Relaxed point defects in MgSnN2 (Pna21)

Each is one defect in a periodic cell, named by the atoms that it adds and removes. Nearby atoms may have rearranged, and its site needn't be the most stable one. Unless it was free, the lattice is the bulk crystal's, which may come from another functional.

One N vacancy (Mg16N31Sn16, charge -1), relaxed in r2SCAN:
63
Lattice="-5.9131 -6.8783 5.4768 5.9131 -6.8783 5.4768 -5.9131 6.8783 5.4768" pbc="T T T"
N 0.494 -2.565 2.097
Sn -0.487 -0.856 2.748
N -3.462 -5.972 4.841
N 2.467 -5.988 4.83
N -0.477 -4.294 4.808
N -3.387 -2.593 4.813
N -0.455 -0.823 4.827
N -3.45 0.873 4.847
Mg -5.379 -2.552 5.366
Sn -5.412 -5.999 5.493
Sn 0.491 -6.014 5.457
Sn -2.421 -4.303 5.512
Sn 3.436 -4.291 5.498
Mg 0.494 -2.572 5.48
Mg -2.446 -0.852 5.498
Sn -5.417 0.853 5.528
Sn -2.469 2.587 5.492
Mg -5.424 4.302 5.473
N 0.503 -9.437 7.589
N -2.462 -7.761 7.569
N 3.473 -7.738 7.552
N -5.447 -6.005 7.575
N 0.508 -6.047 7.552
N -2.361 -4.354 7.569
N 3.415 -4.265 7.574
N 0.5 -2.567 7.58
N -2.447 -0.903 7.583
N -5.484 0.765 7.595
N -2.505 2.586 7.575
Sn -3.542 -2.664 8.105
Sn -3.457 -9.455 8.226
Sn 2.483 -9.439 8.204
Sn -0.495 -7.719 8.203
Mg -3.426 -6.01 8.2
Mg 2.475 -6.021 8.217
Mg -6.447 -4.296 8.246
Mg -0.428 -4.311 8.229
Sn -6.478 -1.055 8.175
Sn -0.503 -0.865 8.22
Mg -3.467 0.81 8.207
Mg -6.411 2.547 8.196
N -3.422 -9.461 10.304
N -0.47 -7.716 10.295
N -3.457 -5.988 10.293
N -6.411 -4.29 10.316
N -0.476 -4.322 10.33
N -9.342 -2.588 10.31
N -3.416 -2.594 10.255
N -6.401 -0.821 10.31
N -0.455 -0.823 10.309
N -0.493 -11.152 10.359
Sn -2.459 -4.28 10.926
Mg -5.41 -2.547 10.943
Mg -2.467 -0.86 10.906
Mg -8.382 -0.838 10.935
Mg -2.48 -7.711 10.966
Sn -5.405 -5.994 10.976
N -2.594 -7.665 13.045
N -2.489 -4.26 13.016
N -5.48 -6 13.05
Sn -3.452 -9.407 13.698
Mg -3.485 -5.961 13.697
Mg -6.425 -4.279 13.7

One Mg vacancy (Mg15N32Sn16, charge -1, atomic moments summing to 0.7 μB), loosely relaxed in r2SCAN:
63
Lattice="-5.9131 -6.8783 5.4768 5.9131 -6.8783 5.4768 -5.9131 6.8783 5.4768" pbc="T T T"
N 0.499 -2.567 2.101
Sn -0.51 -0.87 2.749
N -3.454 -6.006 4.833
N 2.446 -6.015 4.835
N -0.486 -4.34 4.837
N -3.224 -2.56 4.781
N -0.446 -0.827 4.823
N -3.446 0.886 4.821
Sn -5.414 -6.008 5.484
Sn 0.495 -6.027 5.489
Sn -2.467 -4.288 5.466
Sn 3.448 -4.305 5.479
Mg 0.469 -2.592 5.462
Mg -2.452 -0.841 5.472
Sn -5.403 0.87 5.478
Sn -2.458 2.58 5.482
Mg -5.411 4.297 5.48
N 0.517 -9.44 7.529
N 3.456 -7.752 7.548
N -2.451 -7.765 7.564
N -5.44 -6.052 7.564
N 0.468 -6.05 7.565
N -2.479 -4.287 7.553
N 3.411 -4.284 7.561
N 0.496 -2.563 7.564
N -2.443 -0.856 7.573
N -5.435 0.852 7.555
N -2.494 2.603 7.555
N -5.434 -2.588 7.823
Sn -3.452 -9.451 8.228
Sn -0.481 -7.771 8.235
Mg -3.437 -6.027 8.2
Mg 2.464 -6.032 8.196
Mg -6.42 -4.327 8.2
Mg -0.486 -4.306 8.204
Sn -3.427 -2.571 8.189
Sn -0.482 -0.854 8.228
Sn -6.421 -0.84 8.204
Mg -3.441 0.864 8.221
Mg -6.411 2.583 8.218
Sn 2.461 -9.456 8.251
N -0.592 -11.348 10.22
N -3.443 -9.482 10.304
N -0.59 -7.562 10.265
N -3.457 -5.991 10.295
N -6.416 -4.319 10.309
N -0.482 -4.291 10.306
N -9.334 -2.596 10.297
N -3.393 -2.598 10.28
N -0.446 -0.863 10.302
N -6.4 -0.832 10.293
Mg -5.408 -2.574 10.89
Mg -8.38 -0.855 10.945
Mg -2.452 -0.857 10.935
Mg -2.493 -7.744 10.957
Sn -5.408 -6.007 10.954
Sn -2.445 -4.303 10.952
N -5.437 -6.033 13.028
N -2.488 -4.285 13.023
N -2.474 -7.75 13.052
Sn -3.459 -9.455 13.696
Mg -3.448 -6.011 13.687
Mg -6.392 -4.279 13.67

One Sn vacancy (Mg16N32Sn15, charge -3, atomic moments summing to 0.7 μB), loosely relaxed in r2SCAN:
63
Lattice="-5.9131 -6.8783 5.4768 5.9131 -6.8783 5.4768 -5.9131 6.8783 5.4768" pbc="T T T"
N 0.5 -2.578 2.078
Sn -0.5 -0.873 2.756
N 2.416 -5.982 4.84
N -3.437 -2.605 4.836
N -3.458 0.874 4.828
N -0.505 -4.292 4.859
N -0.559 -0.943 4.857
Sn -2.543 -4.401 5.44
Sn 3.5 -4.292 5.443
Sn 0.46 -5.995 5.486
Mg -5.438 -2.646 5.465
Mg 0.45 -2.582 5.507
Mg -2.489 -0.879 5.495
Sn -5.417 0.876 5.484
Sn -2.461 2.582 5.487
Mg -5.389 4.341 5.463
N 0.529 -9.436 7.546
N -2.476 -4.271 7.548
N 3.406 -4.289 7.549
N -2.434 -7.786 7.574
N 3.441 -7.755 7.561
N 0.456 -6.045 7.575
N 0.498 -2.554 7.589
N -5.413 -2.546 7.571
N -2.477 -0.856 7.579
N -5.461 0.849 7.566
N -2.526 2.59 7.552
Sn 2.466 -9.456 8.245
Sn -0.482 -7.775 8.237
Mg -3.417 -6.028 8.195
Mg 2.469 -6.022 8.199
Mg -6.412 -4.294 8.187
Mg -0.493 -4.278 8.2
Sn -3.445 -2.578 8.205
Sn -6.424 -0.861 8.241
Sn -0.46 -0.77 8.171
Mg -3.461 0.861 8.226
Mg -6.412 2.589 8.243
Sn -3.461 -9.459 8.254
N -5.413 -6.027 8.258
N -0.588 -11.038 10.189
N -0.6 -1.015 10.206
N -9.187 0.798 10.184
N -3.495 -9.457 10.319
N -0.439 -7.714 10.311
N -3.337 -6.006 10.334
N -0.469 -4.291 10.302
N -6.447 -4.226 10.326
N -9.328 -2.601 10.286
N -3.42 -2.603 10.287
N -6.34 -0.864 10.31
Sn -5.421 -6.037 10.629
Mg -2.45 -7.76 10.94
Mg -5.401 -2.584 10.949
Mg -8.387 -0.848 10.937
Mg -2.485 -0.817 10.941
Sn -2.435 -4.293 10.964
N -5.437 -6.016 12.833
N -2.445 -7.78 13.017
N -2.469 -4.253 13.03
Sn -3.452 -9.457 13.687
Mg -3.487 -6.02 13.658
Mg -6.387 -4.333 13.662

One interstitial N atom (Mg16N33Sn16, charge +1, atomic moments summing to 1.4 μB), loosely relaxed in r2SCAN:
65
Lattice="-5.9131 -6.8783 5.4768 5.9131 -6.8783 5.4768 -5.9131 6.8783 5.4768" pbc="T T T"
Sn -0.634 -1.106 2.787
N -3.436 -6.005 4.79
N 2.456 -6.008 4.838
N -0.494 -4.317 4.825
N -3.433 -2.611 4.833
N -0.467 -0.837 4.814
N -3.464 0.873 4.822
Sn -5.438 -6.038 5.135
Mg -5.424 4.285 5.445
Sn 0.497 -6.011 5.497
Sn -2.449 -4.306 5.482
Sn 3.449 -4.315 5.487
Mg -5.429 -2.579 5.482
Mg 0.509 -2.6 5.465
Mg -2.5 -0.854 5.468
Sn -5.422 0.861 5.477
Sn -2.503 2.569 5.51
N -5.688 -6.336 7.239
N 0.522 -2.579 7.536
N -2.492 -0.883 7.546
N 0.472 -9.46 7.56
N 3.385 -7.804 7.561
N -2.452 -7.747 7.58
N 0.47 -6.047 7.571
N 3.426 -4.278 7.569
N -2.413 -4.242 7.553
N -5.418 -2.511 7.57
N -5.439 0.848 7.552
N -2.525 2.596 7.577
N -5.404 4.252 7.553
N -5.096 -5.516 8.026
Sn -0.53 -0.915 8.136
Sn 2.4 -9.501 8.24
Sn -3.448 -9.446 8.237
Sn -0.479 -7.76 8.226
Mg 2.467 -6.025 8.208
Mg -0.438 -4.284 8.203
Sn -3.462 -2.59 8.218
Sn -6.402 -0.825 8.238
Mg -3.457 0.851 8.215
Mg -6.398 2.536 8.215
Mg -6.509 -4.056 8.336
Mg -3.13 -5.981 8.364
N -0.503 -0.894 10.211
N -0.514 -11.169 10.264
N -3.416 -9.48 10.309
N -0.463 -7.725 10.297
N -0.496 -4.318 10.295
N -9.343 -2.593 10.306
N -3.439 -2.611 10.294
N -6.383 -0.831 10.314
N -3.403 -6.014 10.413
N -6.446 -4.289 10.382
Sn -5.404 -5.994 10.937
Mg -2.487 -0.87 10.924
Mg -2.443 -7.762 10.98
Sn -2.438 -4.274 10.989
Mg -5.427 -2.566 10.958
Mg -8.381 -0.858 10.952
N -5.46 -6.056 13.039
N -2.441 -7.77 13.058
N -2.478 -4.273 13.058
Mg -3.424 -6.037 13.617
Mg -6.445 -4.293 13.621
Sn -3.457 -9.444 13.707

One interstitial N atom (Mg16N33Sn16, charge +3), loosely relaxed in r2SCAN:
65
Lattice="-5.9131 -6.8783 5.4768 5.9131 -6.8783 5.4768 -5.9131 6.8783 5.4768" pbc="T T T"
N 0.498 -2.544 2.103
Sn -0.498 -0.858 2.761
N -3.388 -2.601 4.819
N -0.475 -0.884 4.831
N -3.475 0.883 4.82
N -3.439 -5.978 4.858
Mg -5.419 -2.59 5.427
Sn -2.462 2.608 5.443
Sn -5.436 -5.997 5.492
Sn 3.473 -4.284 5.47
Mg -2.457 -0.862 5.455
Sn -5.405 0.85 5.488
Mg -5.375 4.364 5.479
Mg 0.533 -2.507 5.588
N -0.355 -4.712 5.718
Sn -2.617 -4.289 5.651
N -0.182 -5.147 6.973
N 0.574 -6.226 7.137
N 3.373 -4.275 7.539
N -5.47 -2.584 7.489
N -2.464 -0.882 7.527
N -2.478 2.652 7.509
N 0.508 -9.428 7.565
N 3.456 -7.762 7.578
N -2.467 -7.715 7.571
N -5.478 -6.041 7.557
N 0.444 -2.487 7.643
N -5.455 0.797 7.647
N -2.653 -4.204 7.69
Mg -6.434 2.606 7.651
Sn -6.541 -0.952 8.071
Mg -3.345 0.886 8.059
Sn -3.467 -9.451 8.211
Sn 2.472 -9.455 8.221
Sn -0.553 -7.839 8.243
Mg -3.516 -6.011 8.237
Mg 2.566 -6.029 8.219
Mg -6.428 -4.307 8.182
Sn -0.529 -0.771 8.242
Sn -3.573 -2.464 8.253
Mg -0.766 -3.904 8.482
N -3.222 0.834 10.145
N -6.448 -0.991 10.153
N -0.492 -11.175 10.288
N -3.468 -9.506 10.284
N -0.482 -7.697 10.294
N -3.511 -6.018 10.303
N -6.432 -4.351 10.268
N -9.337 -2.575 10.286
N -3.468 -2.545 10.327
N -0.428 -0.831 10.302
Sn -5.155 0.494 10.418
N -0.544 -4.29 10.508
Mg -2.533 -7.732 10.91
Mg -5.468 -2.657 10.943
Mg -8.388 -0.844 10.939
Sn -5.462 -6.032 10.963
Sn -2.598 -4.313 10.956
Mg -2.37 -0.898 10.972
N -2.571 -7.743 12.986
N -5.466 -5.99 13.032
N -2.541 -4.289 13.034
Sn -3.503 -9.449 13.701
Mg -3.486 -6.007 13.7
Mg -6.418 -4.286 13.677

One interstitial N atom (Mg16N33Sn16, charge +2, atomic moments summing to 0.7 μB), loosely relaxed in r2SCAN:
65
Lattice="-5.9131 -6.8783 5.4768 5.9131 -6.8783 5.4768 -5.9131 6.8783 5.4768" pbc="T T T"
Sn -0.662 -1.185 2.86
N -3.422 -6.006 4.795
N 2.456 -6.012 4.834
N -0.492 -4.316 4.816
N -3.432 -2.609 4.821
N -3.466 0.867 4.819
N -0.471 -0.851 4.857
Sn -5.425 -6.008 5.028
Mg -5.423 4.285 5.437
Sn 0.495 -6.015 5.489
Sn -2.441 -4.295 5.477
Sn 3.429 -4.316 5.482
Mg -5.426 -2.567 5.479
Mg 0.516 -2.617 5.485
Mg -2.517 -0.854 5.483
Sn -5.426 0.861 5.464
Sn -2.511 2.562 5.5
N -5.61 -6.303 7.309
N 0.476 -9.464 7.547
N 0.512 -2.582 7.547
N -5.436 0.846 7.54
N -5.396 4.263 7.547
N -2.445 -7.758 7.574
N 3.408 -7.788 7.561
N 0.464 -6.046 7.563
N -2.443 -4.258 7.552
N 3.414 -4.278 7.561
N -5.416 -2.515 7.564
N -2.501 -0.884 7.554
N -2.521 2.593 7.566
N -5.148 -5.532 8.089
Sn -0.546 -0.927 8.135
Sn -3.441 -9.452 8.238
Sn 2.397 -9.5 8.228
Sn -0.464 -7.763 8.219
Mg 2.457 -6.022 8.21
Mg -0.442 -4.286 8.2
Sn -3.463 -2.587 8.228
Sn -6.402 -0.816 8.231
Mg -3.46 0.851 8.212
Mg -6.391 2.523 8.205
Mg -6.577 -3.954 8.349
Mg -3.033 -6.002 8.381
N -0.491 -0.877 10.223
N -0.524 -11.155 10.272
N -3.419 -9.478 10.304
N -0.47 -7.725 10.29
N -0.503 -4.317 10.289
N -9.339 -2.595 10.302
N -3.434 -2.606 10.299
N -6.381 -0.837 10.304
N -3.422 -6.013 10.388
N -6.441 -4.307 10.359
Mg -8.371 -0.868 10.948
Mg -2.482 -0.864 10.921
Mg -2.444 -7.769 10.976
Sn -5.407 -6 10.966
Sn -2.439 -4.272 10.982
Mg -5.42 -2.565 10.951
N -2.475 -4.27 13.049
N -2.442 -7.772 13.051
N -5.457 -6.055 13.07
Mg -3.403 -6.037 13.611
Mg -6.453 -4.279 13.614
Sn -3.468 -9.442 13.704

One interstitial Sn atom (Mg16N32Sn17, charge +4), relaxed in r2SCAN:
65
Lattice="-5.9131 -6.8783 5.4768 5.9131 -6.8783 5.4768 -5.9131 6.8783 5.4768" pbc="T T T"
N 0.576 -2.558 2.298
Sn -0.527 -0.82 2.682
Mg 0.738 -2.644 4.439
N 2.455 -5.972 4.811
N -3.55 0.99 4.778
N -0.577 -4.191 4.909
N -3.35 -2.609 4.88
N -0.511 -0.963 4.875
Sn -2.649 -4.505 5.305
Mg -2.649 -0.682 5.267
Sn -2.455 2.591 5.439
Sn 0.506 -5.984 5.503
Sn 3.484 -4.279 5.462
Mg -5.437 -2.56 5.488
Sn -5.451 0.873 5.542
Sn -5.468 -5.976 5.602
Mg -5.413 4.29 5.568
Sn -1.055 -2.526 6.377
N -2.345 -4.115 7.416
N -2.378 -7.649 7.508
N 3.415 -4.245 7.534
N -2.296 -1.028 7.464
N -2.429 2.563 7.505
N 0.505 -9.412 7.586
N 0.475 -5.975 7.56
N -5.432 -2.559 7.578
N -5.424 0.823 7.607
N 3.416 -7.714 7.657
N -5.407 -5.999 7.663
N 0.387 -2.507 7.847
Sn -3.22 -9.412 8.071
Mg -6.445 2.541 8.091
Sn 2.44 -9.439 8.245
Sn -0.44 -7.693 8.226
Mg -3.398 -6.007 8.247
Mg 2.438 -5.941 8.183
Mg -6.428 -4.27 8.239
Sn -6.426 -0.861 8.237
Mg -3.44 0.89 8.191
Sn -3.532 -2.579 8.286
Mg -0.435 -4.382 8.458
Sn -0.465 -0.68 8.518
N -3.234 -9.451 10.159
N -9.496 0.714 10.244
N -0.459 -11.192 10.315
N -0.432 -7.697 10.296
N -3.474 -6.006 10.333
N -6.405 -4.355 10.314
N -9.36 -2.587 10.301
N -3.45 -2.584 10.333
N -6.38 -0.787 10.305
N -0.551 -4.291 10.487
N -0.536 -0.824 10.537
Mg -2.426 -7.728 10.934
Mg -8.359 -0.882 10.913
Sn -5.434 -6.046 10.991
Sn -2.53 -4.299 11.03
Mg -5.458 -2.574 10.966
Mg -2.562 -0.836 11.037
N -2.461 -7.758 13.027
N -5.453 -6.023 13.059
N -2.533 -4.282 13.113
Mg -3.474 -6.065 13.622
Sn -3.444 -9.437 13.692
Mg -6.364 -4.269 13.687

N in place of one Mg atom (Mg15N33Sn16, charge +1), loosely relaxed in r2SCAN:
64
Lattice="-5.9131 -6.8783 5.4768 5.9131 -6.8783 5.4768 -5.9131 6.8783 5.4768" pbc="T T T"
N 0.48 -2.574 2.09
Sn -0.503 -0.853 2.737
N -3.484 -5.976 4.831
N 2.438 -6.003 4.846
N -3.273 -2.536 4.769
N -0.442 -0.83 4.811
N -3.43 0.885 4.834
N -0.525 -4.3 4.856
N -5.702 -2.072 5.349
Sn -5.445 -5.982 5.481
Sn 0.503 -5.95 5.473
Sn -2.513 -4.271 5.486
Sn 3.462 -4.31 5.497
Mg 0.452 -2.582 5.479
Mg -2.425 -0.847 5.482
Sn -2.418 2.614 5.481
Mg -5.433 4.329 5.472
Sn -5.267 1.088 5.63
N 3.456 -7.74 7.549
N -2.504 2.606 7.545
N -2.504 -7.761 7.589
N -5.445 -6.036 7.559
N 0.467 -6.038 7.586
N -2.496 -4.271 7.562
N 3.411 -4.284 7.574
N 0.494 -2.565 7.577
N -2.445 -0.852 7.57
N -5.455 0.847 7.637
Sn -0.497 -7.81 7.767
N -5.443 -2.535 7.833
Sn -3.489 -9.483 8.239
Sn 2.48 -9.441 8.224
Mg -3.463 -5.991 8.207
Mg 2.477 -6.031 8.202
Mg -6.407 -4.299 8.18
Mg -0.51 -4.292 8.196
Sn -3.443 -2.552 8.197
Sn -0.49 -0.854 8.234
Sn -6.44 -0.861 8.323
Mg -3.4 0.854 8.253
Mg -6.447 2.616 8.259
N -0.603 -11.319 10.198
N -3.446 -9.49 10.311
N -3.431 -6.005 10.302
N -6.404 -4.331 10.287
N -0.504 -4.346 10.304
N -9.352 -2.601 10.303
N -3.366 -2.593 10.283
N -0.455 -0.849 10.303
N -0.29 -7.989 10.425
N -6.426 -0.806 10.432
Mg -5.372 -2.608 10.812
Mg -8.474 -0.828 10.922
Mg -2.451 -0.847 10.94
Mg -2.692 -7.755 11.041
Sn -5.413 -6.015 10.95
Sn -2.477 -4.294 10.973
N -5.431 -6.048 13.017
N -2.491 -4.284 13.034
N -5.379 -2.627 12.952
N -2.46 -7.743 13.077
Sn -3.465 -9.469 13.705
Mg -3.464 -5.998 13.701
Mg -6.402 -4.321 13.664

N in place of one Mg atom (Mg15N33Sn16, charge +3), loosely relaxed in r2SCAN:
64
Lattice="-5.9131 -6.8783 5.4768 5.9131 -6.8783 5.4768 -5.9131 6.8783 5.4768" pbc="T T T"
N 0.494 -2.587 2.085
Sn -0.496 -0.905 2.741
N -3.511 -6.01 4.834
N -0.486 -0.856 4.814
N -3.427 0.942 4.811
N 2.387 -6 4.867
N -0.617 -4.289 4.873
N -3.839 -2.388 5.006
Sn -5.494 -6.041 5.477
Sn 0.442 -6.016 5.48
Sn 3.451 -4.307 5.474
Mg 0.463 -2.588 5.494
Mg -2.414 -0.706 5.495
Sn -2.412 2.636 5.476
Mg -5.436 4.291 5.468
Sn -2.56 -4.371 5.552
N -4.992 -1.948 5.641
Sn -5.306 0.999 5.556
N -5.184 -2.225 6.954
N -2.487 2.599 7.538
N 3.425 -7.763 7.613
N -5.432 -6.092 7.558
N 0.436 -6.089 7.584
N -2.521 -4.298 7.591
N 3.401 -4.267 7.555
N 0.482 -2.586 7.589
N -2.431 -0.825 7.557
N -5.437 0.914 7.596
N -2.418 -7.769 7.66
Sn -3.468 -9.488 8.23
Sn 2.371 -9.417 8.172
Sn -0.449 -7.831 8.195
Mg 2.446 -6.002 8.191
Mg -6.502 -4.477 8.162
Mg -0.494 -4.326 8.207
Sn -3.322 -2.534 8.192
Sn -0.465 -0.861 8.237
Sn -6.478 -0.739 8.162
Mg -3.46 -6.051 8.251
Mg -3.423 0.887 8.261
Mg -6.45 2.636 8.255
N -6.385 -4.317 10.219
N -3.468 -2.599 10.244
N -6.397 -0.868 10.219
N -0.564 -11.293 10.276
N -3.458 -9.5 10.298
N -3.429 -6.033 10.341
N -0.548 -4.368 10.308
N -9.348 -2.577 10.31
N -0.512 -0.895 10.305
N 0.011 -7.994 10.494
Sn -5.42 -6.028 10.943
Mg -5.447 -2.598 10.892
Mg -2.504 -0.845 10.947
Mg -2.557 -7.806 10.982
Sn -2.507 -4.306 10.978
Mg -8.396 -0.862 10.965
N -2.488 -7.752 13.029
N -5.455 -6.043 13.009
N -5.45 -2.628 12.983
N -2.536 -4.241 13.091
Sn -3.477 -9.464 13.715
Mg -3.494 -6.009 13.686
Mg -6.427 -4.341 13.717

N in place of one Mg atom (Mg15N33Sn16, charge -1), loosely relaxed in r2SCAN:
64
Lattice="-5.9131 -6.8783 5.4768 5.9131 -6.8783 5.4768 -5.9131 6.8783 5.4768" pbc="T T T"
N 0.521 -2.53 2.079
Sn -0.492 -0.839 2.732
N -3.22 -2.503 4.733
N -0.51 -4.296 4.772
N -0.421 -0.803 4.804
N -3.421 0.91 4.789
N -3.467 -5.968 4.85
Sn -5.429 0.811 5.286
Sn 3.41 -4.355 5.441
Sn -2.483 -4.236 5.442
Mg 0.447 -2.579 5.438
Sn -5.434 -6.01 5.474
Sn 0.462 -5.964 5.47
Mg -2.427 -0.81 5.452
Sn -2.468 2.601 5.483
Mg -5.398 4.295 5.464
N -5.861 -2.638 5.687
N -5.47 0.824 7.407
N 0.503 -9.349 7.529
N 3.477 -7.701 7.523
N 0.511 -5.922 7.522
N -2.484 -4.229 7.532
N 3.447 -4.243 7.528
N 0.51 -2.511 7.539
N -2.513 2.632 7.543
N -2.399 -7.709 7.644
N -5.43 -6.01 7.56
N -2.427 -0.833 7.553
N -5.428 -2.54 8.114
Mg -3.465 0.874 8.147
Mg -6.394 2.596 8.148
Sn -3.436 -9.42 8.224
Sn 2.473 -9.408 8.198
Mg -3.428 -5.968 8.193
Mg 2.503 -5.979 8.171
Mg -6.402 -4.288 8.244
Mg -0.491 -4.224 8.174
Sn -3.426 -2.525 8.233
Sn -0.473 -0.811 8.229
Sn -0.4 -7.625 8.268
Sn -6.428 -0.798 8.268
N -0.679 -11.479 10.109
N -3.527 0.849 10.246
N -3.47 -9.505 10.295
N -3.412 -5.989 10.295
N -0.47 -4.282 10.272
N -9.316 -2.563 10.297
N -3.347 -2.579 10.32
N -0.43 -0.882 10.297
N -6.453 -0.749 10.339
N -6.419 -4.314 10.353
Mg -5.412 -2.52 10.783
N -0.716 -8.704 10.948
Mg -2.441 -0.831 10.916
Mg -2.654 -7.767 11.024
Sn -5.389 -5.988 10.951
Sn -2.417 -4.278 10.956
Mg -8.392 -0.808 10.988
N -5.408 -6.007 13.014
N -2.482 -4.259 13.021
N -2.48 -7.713 13.076
Mg -6.398 -4.253 13.609
Sn -3.452 -9.437 13.697
Mg -3.443 -5.973 13.709

N in place of one Mg atom (Mg15N33Sn16, charge -3), loosely relaxed in r2SCAN:
64
Lattice="-5.9131 -6.8783 5.4768 5.9131 -6.8783 5.4768 -5.9131 6.8783 5.4768" pbc="T T T"
N 0.492 -2.516 2.091
Sn -0.507 -0.818 2.722
N -3.186 -2.487 4.675
N 2.373 -6.033 4.848
N -3.488 -5.921 4.791
N -0.499 -4.267 4.85
N -0.422 -0.801 4.793
N -3.49 0.899 4.818
Sn -5.444 -6.002 5.444
Sn 3.411 -4.345 5.429
Sn -2.484 -4.213 5.433
Mg 0.487 -2.551 5.444
Mg -2.447 -0.787 5.438
Sn 0.434 -5.986 5.528
Sn -5.512 0.754 5.497
Sn -2.498 2.576 5.456
Mg -5.383 4.274 5.468
N -5.65 -2.853 5.748
N -2.547 -7.697 7.463
N 3.466 -7.685 7.526
N -5.459 -5.973 7.533
N 3.436 -4.253 7.519
N -2.492 -4.217 7.522
N 0.512 -2.53 7.535
N -2.519 2.662 7.515
N 0.438 -6.021 7.575
N -2.419 -0.816 7.556
N -5.374 0.964 7.662
Sn 2.436 -9.412 8.137
Mg -3.437 -5.974 8.149
Sn -3.445 -9.383 8.197
Mg 2.421 -5.997 8.2
Mg -6.411 -4.26 8.243
Mg -0.477 -4.28 8.204
Sn -0.46 -0.822 8.232
Mg -3.409 0.92 8.238
Mg -6.389 2.644 8.238
Sn -0.539 -7.792 8.304
N -5.418 -2.5 8.327
Sn -3.407 -2.513 8.254
Sn -6.391 -0.719 8.271
N -0.784 -11.647 9.969
N -9.319 -2.578 10.241
N -3.423 -9.459 10.29
N -3.38 -5.99 10.257
N -6.44 -4.361 10.332
N -0.434 -4.273 10.288
N -3.291 -2.573 10.327
N -0.401 -0.907 10.299
N -6.502 -0.725 10.337
Mg -5.415 -2.527 10.67
Mg -2.338 -7.745 10.911
Sn -5.348 -6.002 10.924
Sn -2.371 -4.285 10.95
Mg -8.439 -0.801 10.908
Mg -2.422 -0.818 10.93
N -0.491 -8.91 11.007
N -5.383 -2.552 12.844
N -2.438 -7.703 13.021
N -5.388 -6.039 12.983
N -2.453 -4.258 13.019
Mg -6.393 -4.261 13.529
Sn -3.431 -9.414 13.649
Mg -3.425 -5.971 13.654

N in place of one Mg atom (Mg15N33Sn16, charge +4, atomic moments summing to 0.7 μB), loosely relaxed in r2SCAN:
64
Lattice="-5.9131 -6.8783 5.4768 5.9131 -6.8783 5.4768 -5.9131 6.8783 5.4768" pbc="T T T"
N 0.495 -2.571 2.08
Sn -0.502 -0.903 2.754
N -3.481 -5.998 4.832
N -0.487 -0.85 4.82
N -3.434 0.941 4.813
N 2.393 -6.003 4.856
N -0.597 -4.283 4.864
N -3.853 -2.416 4.995
Sn -5.408 -6.127 5.524
Sn 0.437 -6.016 5.478
Sn 3.339 -4.297 5.511
Mg 0.461 -2.577 5.496
Mg -2.42 -0.704 5.493
Sn -2.428 2.635 5.483
Mg -5.441 4.288 5.466
Sn -2.529 -4.355 5.557
N -5.008 -1.979 5.63
Sn -5.315 0.997 5.553
N -5.199 -2.254 6.948
N -2.495 2.6 7.549
N 3.429 -7.75 7.613
N -5.43 -6.072 7.576
N 0.445 -6.078 7.577
N -2.513 -4.295 7.591
N 3.42 -4.256 7.564
N 0.49 -2.586 7.593
N -2.436 -0.829 7.554
N -5.44 0.909 7.59
N -2.413 -7.758 7.657
Sn -3.467 -9.472 8.218
Sn 2.381 -9.409 8.168
Sn -0.445 -7.813 8.193
Mg 2.446 -6 8.201
Mg -6.503 -4.478 8.224
Mg -0.489 -4.322 8.211
Sn -3.325 -2.538 8.194
Sn -0.468 -0.864 8.214
Sn -6.475 -0.743 8.157
Mg -3.433 0.881 8.245
Mg -6.444 2.639 8.245
Mg -3.444 -6.042 8.264
N -0.653 -11.454 10.201
N -3.465 -2.597 10.245
N -6.382 -0.867 10.214
N -3.453 -9.476 10.291
N -3.431 -6.022 10.347
N -0.549 -4.364 10.309
N -6.391 -4.314 10.26
N -9.35 -2.57 10.319
N -0.521 -0.866 10.293
N 0 -8.009 10.486
Sn -5.415 -6.029 10.949
Mg -5.44 -2.59 10.898
Mg -2.556 -7.784 10.987
Sn -2.505 -4.3 10.984
Mg -8.37 -0.866 10.964
Mg -2.512 -0.848 10.953
N -2.485 -7.748 13.032
N -5.449 -6.045 13.018
N -5.443 -2.612 12.992
N -2.532 -4.233 13.094
Mg -6.422 -4.326 13.607
Sn -3.474 -9.445 13.728
Mg -3.482 -6.003 13.681

N in place of one Mg atom (Mg15N33Sn16, charge -2, atomic moments summing to 0.7 μB), loosely relaxed in r2SCAN:
64
Lattice="-5.9131 -6.8783 5.4768 5.9131 -6.8783 5.4768 -5.9131 6.8783 5.4768" pbc="T T T"
N 0.509 -2.527 2.081
Sn -0.498 -0.833 2.725
N -3.205 -2.5 4.698
N 2.383 -6.034 4.804
N -3.473 -5.949 4.819
N -0.499 -4.282 4.809
N -0.418 -0.809 4.796
N -3.453 0.902 4.802
Sn 3.417 -4.354 5.432
Sn -2.48 -4.226 5.434
Mg 0.475 -2.568 5.439
Mg -2.435 -0.804 5.438
Sn -5.468 0.78 5.387
Sn -5.435 -6.011 5.457
Sn 0.454 -5.975 5.502
Sn -2.479 2.584 5.468
Mg -5.386 4.282 5.463
N -5.754 -2.737 5.731
N -2.471 -7.708 7.55
N 3.475 -7.696 7.522
N -5.44 -5.997 7.544
N 0.477 -5.977 7.55
N 3.445 -4.252 7.52
N -2.484 -4.227 7.523
N 0.516 -2.526 7.535
N -2.421 -0.829 7.548
N -5.418 0.891 7.541
N -2.514 2.642 7.528
Sn -3.439 -9.407 8.205
Sn 2.455 -9.414 8.16
Mg -3.43 -5.973 8.169
Mg 2.464 -5.991 8.185
Mg -6.404 -4.279 8.241
Mg -0.479 -4.257 8.187
Sn -3.41 -2.522 8.243
Sn -0.465 -0.824 8.227
Mg -3.435 0.891 8.189
Mg -6.387 2.617 8.193
Sn -0.461 -7.717 8.274
N -5.42 -2.52 8.277
Sn -6.412 -0.758 8.28
N -0.723 -11.564 10.034
N -3.437 -9.483 10.288
N -3.392 -5.991 10.275
N -6.428 -4.35 10.339
N -0.447 -4.277 10.278
N -9.312 -2.572 10.267
N -3.307 -2.579 10.322
N -0.411 -0.898 10.295
N -6.479 -0.733 10.345
Mg -5.41 -2.53 10.687
Sn -5.364 -6.002 10.937
Mg -2.427 -0.827 10.922
N -0.597 -8.796 10.986
Mg -2.498 -7.756 10.965
Sn -2.388 -4.283 10.954
Mg -8.414 -0.807 10.952
N -5.392 -2.521 12.905
N -2.456 -7.71 13.045
N -5.395 -6.031 12.998
N -2.462 -4.263 13.02
Mg -6.39 -4.263 13.564
Sn -3.437 -9.43 13.67
Mg -3.432 -5.975 13.681
